Relaxed structures from a DFT study of an O vacancy near the interface of monoclinic HfO2(001) on amorphous SiO2

They can include metastable forms and reference structures, such as a clean host or a free molecule. Learned potentials proposed many of the starting structures, and made any amorphous part.

A periodic cell (Hf50O177Si39), relaxed in r2SCAN:
266
Lattice="11.4649 0 0 0.1224 11.5557 0 0 0 26.6217" pbc="T T T"
O 10.489 1.839 0.1
O 0.53 4.085 0.051
O 2.879 8.65 0.094
O 7.934 8.848 0.112
O 3.446 11.324 0.091
O 1.172 6.737 0.208
O 6.136 4.169 0.294
O 2.772 2.299 0.511
O 9.647 5.3 0.539
O 0.585 9.315 0.517
O 7.45 0.259 0.619
Hf 5.675 11.411 0.681
O 5.455 7.018 0.756
Hf 3.544 6.787 0.95
Hf 9.99 9.026 0.976
Hf 0.774 2.24 1.221
Hf 7.746 4.504 1.229
Hf 9.118 0.799 1.4
Hf 4.716 3.2 1.385
Hf 0.13 5.59 1.585
Hf 2.402 10.105 1.553
O 3.599 4.905 1.75
Hf 6.817 8.001 1.677
O 1.185 0.321 1.777
O 8.3 2.7 1.799
O 5.844 9.739 1.887
O 10.628 7.364 2.001
O 5.467 1.455 2.364
O 10.126 10.701 2.4
O 0.909 3.779 2.545
O 7.742 6.176 2.454
O 3.285 8.363 2.57
O 10.808 1.757 2.741
O 8.609 8.682 2.722
O 6.288 4.034 2.814
O 1.671 6.284 2.826
O 3.849 10.977 2.782
O 3.54 2.865 3.235
O 10.329 5.129 3.237
O 8.137 0.573 3.283
O 1.243 9.748 3.279
O 5.886 7.596 3.497
Hf 0.208 0.013 3.657
Hf 7.136 2.308 3.681
Hf 2.613 4.63 3.7
Hf 9.492 6.983 3.708
Hf 4.83 9.363 3.751
Hf 3.968 1.064 4.031
Hf 1.768 7.943 4.133
Hf 8.662 10.316 4.098
Hf 10.857 3.364 4.155
Hf 6.312 5.7 4.165
O 1.931 0.799 4.411
O 8.85 3.049 4.5
O 4.314 5.407 4.471
O 6.649 10.051 4.454
O 11.221 7.576 4.564
O 5.861 1.329 5.035
O 1.307 3.646 5.106
O 8.214 5.943 5.104
O 10.545 10.561 5.052
O 3.643 8.263 5.162
O 11.145 1.48 5.346
O 6.593 3.794 5.375
O 2.056 6.089 5.42
O 8.942 8.403 5.369
O 4.366 10.739 5.352
O 3.589 2.051 5.913
O 1.359 8.98 5.932
O 8.277 11.316 5.929
O 10.493 4.397 5.958
O 5.95 6.601 6.047
Hf 1.588 1.74 6.293
Hf 8.474 4.071 6.337
Hf 10.844 8.64 6.342
Hf 6.273 10.98 6.297
Hf 3.921 6.371 6.376
Hf 9.9 0.429 6.719
Hf 5.313 2.765 6.714
Hf 0.769 5.066 6.789
Hf 7.692 7.364 6.776
Hf 3.1 9.671 6.752
O 2.12 11.453 7.049
O 8.975 2.257 7.138
O 4.357 4.545 7.136
O 6.704 9.141 7.09
O 11.315 6.867 7.226
O 6.213 1.068 7.662
O 1.648 3.357 7.72
O 8.565 5.672 7.748
O 10.882 10.291 7.658
O 3.995 7.967 7.767
O 4.778 10.543 7.936
O 0.094 1.297 7.969
O 7.007 3.644 7.973
O 2.438 5.926 8.046
O 9.348 8.212 8.026
O 8.819 0.098 8.524
O 2.015 9.318 8.531
O 4.286 2.454 8.553
O 11.137 4.705 8.626
O 6.645 7.053 8.662
Hf 7.904 1.894 8.903
Hf 5.658 8.828 8.936
Hf 1.078 11.122 8.907
Hf 3.314 4.222 8.979
Hf 10.235 6.543 9.044
Hf 4.716 0.625 9.301
Hf 0.169 2.888 9.38
Hf 7.064 5.224 9.398
Hf 9.379 9.85 9.368
Hf 2.497 7.56 9.459
O 2.708 0.296 9.658
O 7.388 9.526 9.722
O 9.631 2.432 9.895
O 5.076 4.928 9.852
O 0.529 7.098 9.915
O 11.261 10.11 10.227
O 6.624 0.851 10.258
O 2.025 3.177 10.311
O 8.933 5.443 10.352
O 4.432 7.744 10.395
O 7.292 3.35 10.511
O 5.125 10.245 10.513
O 0.447 0.985 10.591
O 2.826 5.603 10.649
O 9.692 7.919 10.734
O 4.366 1.603 11.102
O 2.1 8.816 11.125
O 8.962 10.944 11.137
O 11.258 3.877 11.26
Hf 2.333 1.222 11.522
Hf 9.216 3.764 11.473
O 6.719 6.129 11.526
Hf 4.722 5.932 11.637
Hf 7.039 10.44 11.607
Hf 0.117 8.221 11.713
Hf 6.232 2.151 11.848
Hf 3.846 9.472 11.905
Hf 10.74 11.472 11.913
Hf 1.576 4.586 12.059
O 2.957 11.133 12.341
Hf 8.411 7.047 12.398
O 7.52 8.764 12.407
O 5.122 3.831 12.551
O 1.468 6.846 12.588
O 8.049 2.743 12.838
O 2.598 2.891 12.841
O 11 9.783 12.752
O 7.153 0.549 12.902
O 4.016 7.706 12.991
O 9.317 4.973 13.067
O 5.4 10.448 13.098
O 0.616 0.701 13.218
O 10.491 7.068 13.19
O 3.313 5.386 13.277
Si 8.546 1.309 13.588
O 4.827 1.567 13.626
Si 4.058 3.071 13.555
Si 2.733 6.879 13.596
O 0.448 4.753 13.653
Si 10.565 5.571 13.942
Si 5.057 0.01 14.257
O 1.596 9.866 14.299
O 8.072 6.915 14.373
Si 0.826 11.328 14.537
O 3.898 3.499 15.06
O 2.325 7.425 15.065
O 10.809 11.019 15.15
O 3.916 11.057 15.09
O 8.217 1.595 15.209
O 6.149 0.166 15.418
O 10.376 5.352 15.538
Si 1.617 8.81 15.545
O 8.967 9.103 15.533
O 1.54 0.45 15.768
Si 8.234 7.659 15.777
O 11.536 8.609 15.952
Si 10.356 9.736 16.035
Si 6.936 1.343 16.189
Si 2.917 11.133 16.339
O 6.031 2.704 16.385
O 6.777 7.844 16.424
Si 4.647 3.559 16.48
O 2.443 9.607 16.705
O 4.813 5.14 16.774
O 9.056 6.907 16.989
Si 10.261 5.835 17.077
O 3.579 2.958 17.523
O 0.188 6.519 17.541
O 10.21 10.223 17.549
O 3.443 0.31 17.612
O 7.237 0.772 17.682
O 4.589 7.695 17.666
Si 6.098 8.311 17.796
Si 4.23 6.128 17.928
O 6.339 9.896 17.88
O 2.65 5.971 18.129
O 10.011 4.687 18.238
Si 3.102 1.697 18.393
O 1.521 1.728 18.695
Si 7.045 11.094 18.71
Si 1.222 6.349 18.763
Si 10.062 10.569 19.102
O 6.675 7.688 19.194
O 5.007 5.643 19.261
O 10.768 0.361 19.413
O 8.469 10.708 19.408
O 1.326 7.714 19.606
O 3.976 1.757 19.735
Si 10.721 4.375 19.698
O 0.67 5.169 19.722
Si 0.397 1.464 19.837
O 5.944 11.405 19.852
O 11.017 2.823 19.991
O 10.746 9.387 19.981
Si 6.165 6.425 20.062
O 7.409 5.451 20.34
Si 0.742 8.905 20.502
O 1.835 10.114 20.455
Si 4.829 0.791 20.698
O 9.82 4.86 20.958
O 1.192 0.994 21.194
O 5.856 1.699 21.542
O 5.483 6.819 21.491
Si 8.349 5.009 21.577
Si 2.207 11.232 21.584
O 3.813 11.539 21.563
O 5.234 4.187 21.985
O 0.589 8.452 22.056
O 7.765 3.589 22.166
Si 6.261 2.998 22.386
Si 5.04 5.692 22.567
O 8.306 6.181 22.724
O 1.717 10.607 23.023
O 3.545 5.824 23.1
Si 0.755 9.324 23.407
O 6.068 2.49 23.923
O 5.998 5.815 23.867
O 10.777 9.8 23.941
Si 7.387 6.593 24.012
O 10.129 0.693 24.322
O 7.105 8.158 24.267
O 11.238 2.981 24.413
O 1.696 4.696 24.358
O 8.279 10.403 24.492
O 3.531 1.43 24.587
Si 3.211 5.181 24.559
O 1.339 8.402 24.6
O 10.692 5.495 24.759
Si 9.809 10.755 24.794
Si 4.804 2.436 24.906
O 4.123 3.889 24.939
Si 0.324 4.359 25.063
Si 11.089 1.606 25.201
O 8.128 6.019 25.344
Si 7.268 9.414 25.295
O 1.123 1.061 25.666
O 3.448 6.231 25.706
O 5.938 10.204 25.714
Si 9.68 6.214 25.788
Si 2.755 1.092 25.975
O 10.133 7.726 26.005
Si 1.379 8.221 26.198
O 5.21 1.832 26.377
O 9.974 10.763 26.414

A periodic cell (Hf50O177Si39, charge +1, net moment 1 μB), relaxed in r2SCAN:
266
Lattice="11.4649 0 0 0.1224 11.5557 0 0 0 26.6217" pbc="T T T"
O 0.532 4.079 0.043
O 10.494 1.834 0.091
O 2.893 8.645 0.089
O 7.947 8.846 0.103
O 3.454 11.322 0.085
O 1.188 6.732 0.21
O 6.154 4.162 0.294
O 2.789 2.297 0.511
O 9.658 5.298 0.528
O 0.601 9.313 0.515
O 7.46 0.258 0.617
O 5.476 7.015 0.743
Hf 5.687 11.406 0.671
Hf 3.565 6.785 0.937
Hf 10.006 9.022 0.964
Hf 0.786 2.24 1.204
Hf 7.767 4.5 1.222
Hf 9.133 0.792 1.388
Hf 4.733 3.195 1.375
Hf 2.421 10.105 1.54
Hf 0.145 5.586 1.571
O 3.623 4.906 1.75
Hf 6.839 7.996 1.661
O 1.199 0.318 1.768
O 8.319 2.697 1.801
O 5.869 9.735 1.885
O 10.646 7.36 1.995
O 5.49 1.459 2.367
O 7.764 6.175 2.449
O 10.147 10.7 2.399
O 0.931 3.779 2.535
O 3.307 8.365 2.565
O 10.827 1.759 2.731
O 8.629 8.681 2.714
O 6.312 4.035 2.817
O 1.688 6.283 2.821
O 3.875 10.98 2.771
O 3.564 2.865 3.232
O 10.344 5.125 3.229
O 8.156 0.569 3.279
O 1.269 9.75 3.277
O 5.907 7.591 3.488
Hf 0.233 0.015 3.639
Hf 7.163 2.306 3.671
Hf 2.641 4.631 3.682
Hf 9.515 6.982 3.693
Hf 4.858 9.361 3.733
Hf 4 1.065 4.016
Hf 10.879 3.364 4.136
Hf 1.794 7.943 4.116
Hf 8.691 10.313 4.082
Hf 6.339 5.701 4.152
O 1.96 0.809 4.397
O 8.875 3.047 4.503
O 4.341 5.405 4.472
O 6.678 10.043 4.455
O 11.247 7.582 4.554
O 5.892 1.327 5.04
O 10.573 10.558 5.046
O 1.33 3.646 5.096
O 8.238 5.941 5.1
O 3.672 8.259 5.155
O 11.169 1.479 5.331
O 4.396 10.737 5.343
O 6.623 3.798 5.387
O 2.083 6.091 5.412
O 8.967 8.403 5.361
O 3.625 2.057 5.912
O 10.521 4.402 5.946
O 1.393 8.978 5.929
O 8.309 11.319 5.925
O 5.977 6.615 6.041
Hf 1.62 1.753 6.261
Hf 8.508 4.075 6.328
Hf 10.875 8.651 6.318
Hf 6.309 10.983 6.278
Hf 3.951 6.377 6.359
Hf 9.932 0.431 6.698
Hf 5.347 2.768 6.708
Hf 3.138 9.668 6.728
Hf 0.796 5.074 6.764
Hf 7.717 7.369 6.756
O 2.152 11.453 7.02
O 9.01 2.258 7.141
O 4.402 4.555 7.137
O 6.747 9.152 7.103
O 11.338 6.874 7.212
O 10.919 10.302 7.648
O 6.262 1.071 7.672
O 1.686 3.372 7.706
O 8.591 5.688 7.739
O 4.036 7.976 7.764
O 0.134 1.312 7.941
O 4.819 10.552 7.928
O 7.054 3.646 8.001
O 2.472 5.938 8.036
O 9.376 8.232 8.017
O 8.855 0.097 8.531
O 2.063 9.332 8.529
O 4.339 2.465 8.559
O 11.155 4.708 8.602
O 6.678 7.066 8.668
Hf 7.959 1.899 8.903
Hf 5.688 8.836 8.927
Hf 1.138 11.141 8.853
Hf 3.359 4.238 8.962
Hf 10.259 6.549 9.013
Hf 4.794 0.626 9.27
Hf 0.217 2.904 9.338
Hf 9.397 9.843 9.346
Hf 7.093 5.239 9.395
Hf 2.527 7.563 9.439
O 2.783 0.329 9.604
O 7.421 9.551 9.75
O 9.684 2.438 9.886
O 5.112 4.937 9.864
O 0.557 7.085 9.895
O 11.301 10.116 10.186
O 6.687 0.858 10.292
O 2.065 3.195 10.29
O 8.964 5.461 10.339
O 4.454 7.765 10.395
O 0.526 0.986 10.546
O 5.151 10.261 10.519
O 7.338 3.369 10.571
O 2.862 5.617 10.647
O 9.715 7.928 10.718
O 4.444 1.618 11.093
O 2.105 8.793 11.127
O 11.307 3.909 11.223
O 8.999 11.002 11.191
Hf 2.413 1.268 11.437
Hf 9.293 3.793 11.441
O 6.744 6.159 11.52
Hf 4.745 5.969 11.629
Hf 7.055 10.444 11.623
Hf 0.141 8.15 11.703
Hf 6.262 2.166 11.85
Hf 10.848 11.364 11.791
Hf 3.831 9.504 11.892
Hf 1.609 4.598 12.059
O 2.874 11.153 12.295
Hf 8.422 7.051 12.407
O 7.553 8.79 12.429
O 5.183 3.845 12.578
O 1.487 6.803 12.59
O 11.031 9.72 12.715
O 8.314 2.581 12.811
O 2.646 2.902 12.807
O 7.141 0.527 13.011
O 4.011 7.743 12.986
O 9.303 4.957 13.07
O 5.365 10.485 13.102
O 10.5 7.033 13.184
O 0.417 0.726 13.251
O 3.36 5.404 13.29
O 4.875 1.605 13.625
Si 4.083 3.101 13.564
O 0.443 4.715 13.637
Si 2.752 6.893 13.603
Si 8.376 1.294 13.812
Si 10.567 5.539 13.945
Si 5.013 0.042 14.268
O 1.514 9.917 14.311
O 8.038 6.897 14.361
Si 0.693 11.348 14.56
O 2.299 7.47 15.044
O 3.796 11.186 15.02
O 3.844 3.475 15.073
O 10.671 10.998 15.146
O 8.065 1.683 15.358
O 6.065 0.163 15.48
O 10.379 5.336 15.538
Si 1.581 8.847 15.542
O 8.92 9.054 15.569
O 1.401 0.468 15.793
Si 8.174 7.615 15.786
O 11.511 8.632 15.984
Si 10.291 9.714 16.076
Si 6.772 1.339 16.332
Si 2.834 11.193 16.307
O 6.711 7.823 16.41
O 5.88 2.688 16.51
Si 4.514 3.578 16.53
O 2.436 9.648 16.676
O 4.722 5.158 16.773
O 8.975 6.829 16.982
Si 10.217 5.803 17.083
O 3.402 0.373 17.553
O 3.415 3.019 17.56
O 0.107 6.54 17.568
O 10.145 10.225 17.579
O 4.53 7.707 17.673
O 7.13 0.76 17.789
Si 6.048 8.295 17.793
Si 4.161 6.145 17.94
O 6.298 9.877 17.887
O 2.581 5.991 18.113
O 9.986 4.639 18.224
Si 3.027 1.706 18.408
O 1.457 1.661 18.737
Si 1.163 6.356 18.772
Si 6.973 11.041 18.785
Si 10.001 10.546 19.143
O 6.641 7.662 19.176
O 4.944 5.646 19.263
O 10.684 0.347 19.465
O 8.407 10.662 19.453
O 1.29 7.715 19.617
O 3.956 1.735 19.71
Si 10.688 4.358 19.696
O 0.634 5.156 19.716
Si 0.328 1.438 19.883
O 5.864 11.32 19.919
O 10.972 2.811 20.012
O 10.701 9.362 20
Si 6.125 6.407 20.056
O 7.364 5.425 20.322
Si 0.704 8.899 20.521
O 1.782 10.122 20.475
Si 4.776 0.779 20.717
O 9.786 4.872 20.938
O 1.115 0.987 21.245
O 5.824 1.699 21.519
O 5.465 6.815 21.488
O 3.625 0.013 21.594
Si 8.316 5.001 21.559
Si 2.15 11.234 21.615
O 5.224 4.186 21.991
O 7.751 3.573 22.147
O 0.564 8.435 22.07
Si 6.248 2.988 22.373
Si 5.031 5.691 22.571
O 8.279 6.174 22.702
O 3.536 5.819 23.103
O 1.683 10.595 23.051
Si 0.735 9.301 23.422
O 6.07 2.47 23.908
O 5.987 5.823 23.872
Si 7.382 6.592 24.003
O 10.756 9.765 23.961
O 10.148 0.677 24.312
O 7.113 8.16 24.258
O 11.228 2.978 24.404
O 1.707 4.667 24.358
O 8.272 10.419 24.496
O 3.539 1.425 24.583
Si 3.216 5.166 24.558
O 1.339 8.379 24.602
O 10.706 5.498 24.749
Si 9.806 10.752 24.794
Si 4.814 2.427 24.898
O 4.14 3.883 24.942
Si 0.326 4.351 25.052
Si 11.095 1.602 25.191
O 8.138 6.02 25.329
Si 7.272 9.412 25.287
O 1.132 1.074 25.669
O 3.452 6.217 25.706
O 5.939 10.193 25.717
Si 9.688 6.212 25.775
Si 2.766 1.093 25.971
O 10.146 7.72 26.006
Si 1.391 8.214 26.197
O 5.222 1.825 26.372
O 9.977 10.765 26.416

A periodic cell (Hf50O177Si39, charge +2), relaxed in r2SCAN:
266
Lattice="11.4649 0 0 0.1224 11.5557 0 0 0 26.6217" pbc="T T T"
O 0.527 4.067 0.024
O 10.454 1.835 0.086
O 2.854 8.628 0.078
O 7.907 8.84 0.117
O 3.408 11.301 0.082
O 1.157 6.713 0.204
O 6.067 4.142 0.282
O 2.737 2.27 0.494
O 9.62 5.255 0.549
O 0.552 9.284 0.492
O 7.41 0.247 0.599
Hf 5.64 11.386 0.63
O 5.442 6.982 0.734
Hf 3.528 6.757 0.894
Hf 9.959 8.995 0.957
Hf 0.74 2.21 1.197
Hf 7.688 4.48 1.199
Hf 9.081 0.774 1.374
Hf 4.65 3.168 1.353
Hf 2.354 10.073 1.53
Hf 0.09 5.558 1.559
O 3.539 4.885 1.739
Hf 6.778 7.989 1.661
O 1.139 0.29 1.778
O 8.243 2.676 1.792
O 5.78 9.715 1.871
O 10.589 7.335 2.006
O 5.406 1.429 2.349
O 7.695 6.143 2.447
O 10.073 10.671 2.398
O 0.848 3.747 2.528
O 3.225 8.321 2.554
O 10.759 1.72 2.734
O 8.563 8.648 2.726
O 6.232 4.007 2.799
O 1.592 6.241 2.845
O 3.777 10.934 2.794
O 3.457 2.817 3.21
O 10.271 5.088 3.231
O 8.077 0.533 3.266
O 1.173 9.699 3.257
O 5.83 7.558 3.484
Hf 7.066 2.263 3.642
Hf 0.266 11.519 3.634
Hf 2.549 4.589 3.674
Hf 9.436 6.935 3.687
Hf 4.763 9.317 3.728
Hf 3.9 1.027 4.002
Hf 10.789 3.324 4.125
Hf 6.254 5.663 4.133
Hf 1.701 7.905 4.103
Hf 8.602 10.283 4.076
O 1.864 0.732 4.428
O 6.586 10.012 4.446
O 8.783 2.994 4.502
O 4.252 5.364 4.46
O 11.157 7.519 4.583
O 5.787 1.28 5.026
O 1.229 3.596 5.097
O 8.146 5.893 5.109
O 3.565 8.213 5.146
O 10.475 10.512 5.059
O 11.074 1.431 5.358
O 6.517 3.743 5.364
O 1.985 6.034 5.425
O 8.875 8.352 5.385
O 4.297 10.682 5.361
O 3.511 2.018 5.885
O 10.413 4.356 5.948
O 1.284 8.957 5.92
O 8.205 11.281 5.927
O 5.884 6.55 6.042
Hf 1.52 1.684 6.272
Hf 8.402 4.013 6.305
Hf 3.857 6.313 6.338
Hf 10.779 8.58 6.329
Hf 6.206 10.927 6.27
Hf 9.828 0.383 6.703
Hf 5.232 2.709 6.675
Hf 3.021 9.624 6.727
Hf 0.689 5.004 6.756
Hf 7.619 7.314 6.757
O 4.263 4.481 7.128
O 6.611 9.08 7.077
O 2.075 11.424 7.109
O 8.903 2.21 7.161
O 11.246 6.808 7.256
O 6.127 1.017 7.665
O 1.555 3.303 7.721
O 3.903 7.916 7.74
O 10.798 10.24 7.676
O 8.484 5.613 7.773
O 11.473 1.232 7.999
O 6.914 3.591 7.965
O 2.348 5.858 8.046
O 4.696 10.485 7.96
O 9.285 8.147 8.054
O 8.73 0.043 8.532
O 4.158 2.363 8.515
O 1.904 9.243 8.52
O 11.029 4.624 8.619
O 6.562 6.997 8.668
Hf 7.78 1.823 8.869
Hf 5.564 8.762 8.903
Hf 0.995 11.061 8.927
Hf 3.224 4.143 8.95
Hf 10.142 6.443 9.035
Hf 4.601 0.56 9.289
Hf 9.351 9.801 9.327
Hf 0.083 2.814 9.37
Hf 6.989 5.156 9.362
Hf 2.372 7.474 9.373
O 7.343 9.459 9.663
O 2.631 0.116 9.779
O 4.989 4.907 9.801
O 9.516 2.354 9.94
O 0.411 7.01 9.949
O 6.501 0.802 10.268
O 1.907 3.107 10.31
O 4.265 7.711 10.332
O 11.176 10.034 10.262
O 8.839 5.325 10.421
O 7.177 3.28 10.511
O 0.363 0.923 10.631
O 5.069 10.139 10.569
O 2.716 5.558 10.656
O 9.548 7.872 10.815
O 4.206 1.653 11.037
O 1.927 8.773 11.111
O 11.116 3.872 11.25
O 8.902 10.961 11.161
Hf 9.084 3.606 11.428
Hf 7.018 10.426 11.432
O 6.63 6.166 11.526
Hf 2.284 1.125 11.604
Hf 4.624 5.911 11.567
Hf 11.463 8.091 11.735
Hf 5.963 2.148 11.834
Hf 3.631 9.342 11.819
Hf 1.437 4.512 11.983
Hf 10.689 11.407 11.988
O 5.011 3.967 12.427
Hf 8.21 7.131 12.39
O 3.298 11.13 12.439
O 7.261 8.826 12.492
O 1.337 6.825 12.75
O 6.081 0.129 12.85
O 2.524 2.919 12.809
O 10.897 9.627 12.798
O 7.635 2.613 12.938
O 3.916 7.628 12.946
O 10.202 6.331 12.968
O 0.829 0.433 13.092
O 9.724 1.281 13.232
O 3.246 5.291 13.277
Si 3.892 3.455 13.565
O 9.53 3.871 13.566
O 4.743 1.939 13.682
Si 2.676 6.793 13.66
O 0.582 4.554 13.755
Si 8.855 2.382 14.011
Si 10.581 5.103 14.031
O 1.791 9.67 14.232
Si 5.349 0.523 14.256
O 8.07 6.87 14.369
Si 1.09 11.166 14.469
O 4.469 11.058 14.973
O 3.843 3.702 15.128
O 2.477 7.316 15.172
O 11.114 10.947 15.192
O 6.505 0.775 15.318
O 9.351 8.903 15.421
O 1.955 0.393 15.488
O 8.47 2.31 15.579
O 10.379 5.104 15.618
Si 1.912 8.779 15.616
Si 8.398 7.612 15.774
Si 10.597 9.683 16.092
O 0.429 8.693 16.225
Si 3.347 11.182 16.159
Si 7.083 1.845 16.371
O 6.081 3.114 16.491
Si 4.62 3.84 16.528
O 7.003 7.995 16.463
O 2.899 9.665 16.557
O 4.753 5.43 16.718
O 9.156 6.794 16.971
Si 10.332 5.702 17.125
O 3.733 0.525 17.388
O 0.308 6.347 17.452
O 10.156 10.202 17.533
O 3.635 3.169 17.606
O 4.761 7.923 17.687
O 7.237 1.082 17.783
Si 6.288 8.491 17.817
O 6.532 10.087 17.787
Si 4.329 6.379 17.961
Si 3.232 1.783 18.322
O 10.061 4.644 18.34
O 2.766 6.238 18.265
O 1.649 1.681 18.589
Si 7.111 11.291 18.708
Si 1.252 6.399 18.766
Si 10.102 10.689 19.069
O 10.886 0.447 19.23
O 5.202 5.8 19.188
O 6.817 7.877 19.242
O 8.538 10.953 19.395
O 1.121 7.808 19.506
O 4.034 1.757 19.7
Si 0.536 1.477 19.762
Si 10.825 4.383 19.784
O 0.746 5.231 19.762
O 5.971 11.42 19.835
O 11.21 2.847 20.012
O 10.717 9.561 20.046
Si 6.311 6.569 20.071
O 7.553 5.592 20.357
O 1.879 10.087 20.449
Si 0.692 8.971 20.504
Si 4.862 0.802 20.696
O 9.904 4.82 21.042
O 1.274 0.974 21.129
O 5.89 1.714 21.526
O 5.545 6.868 21.484
Si 8.415 5.034 21.609
Si 2.257 11.211 21.57
O 3.859 11.533 21.553
O 5.249 4.214 21.902
O 0.558 8.47 22.042
O 7.768 3.621 22.144
Si 6.264 3.031 22.358
Si 5.057 5.708 22.511
O 8.359 6.168 22.791
O 3.555 5.827 23.042
O 1.734 10.602 23.008
Si 0.757 9.328 23.399
O 5.996 5.775 23.833
O 6.03 2.525 23.893
Si 7.374 6.555 24.035
O 10.793 9.812 23.963
O 10.081 0.693 24.321
O 1.656 4.752 24.307
O 7.086 8.117 24.283
O 11.253 2.961 24.386
Si 3.189 5.186 24.494
O 8.268 10.367 24.483
O 3.495 1.406 24.561
O 1.329 8.377 24.578
O 10.638 5.453 24.758
Si 9.79 10.748 24.791
Si 4.762 2.429 24.868
O 4.056 3.872 24.904
Si 0.312 4.35 25.034
Si 11.061 1.598 25.183
Si 7.252 9.386 25.282
O 8.07 5.973 25.396
O 1.085 1.034 25.668
O 3.438 6.227 25.655
O 5.915 10.175 25.689
Si 9.637 6.166 25.794
Si 2.724 1.066 25.95
O 10.09 7.68 26.011
Si 1.357 8.193 26.173
O 5.166 1.811 26.342
O 9.941 10.754 26.419
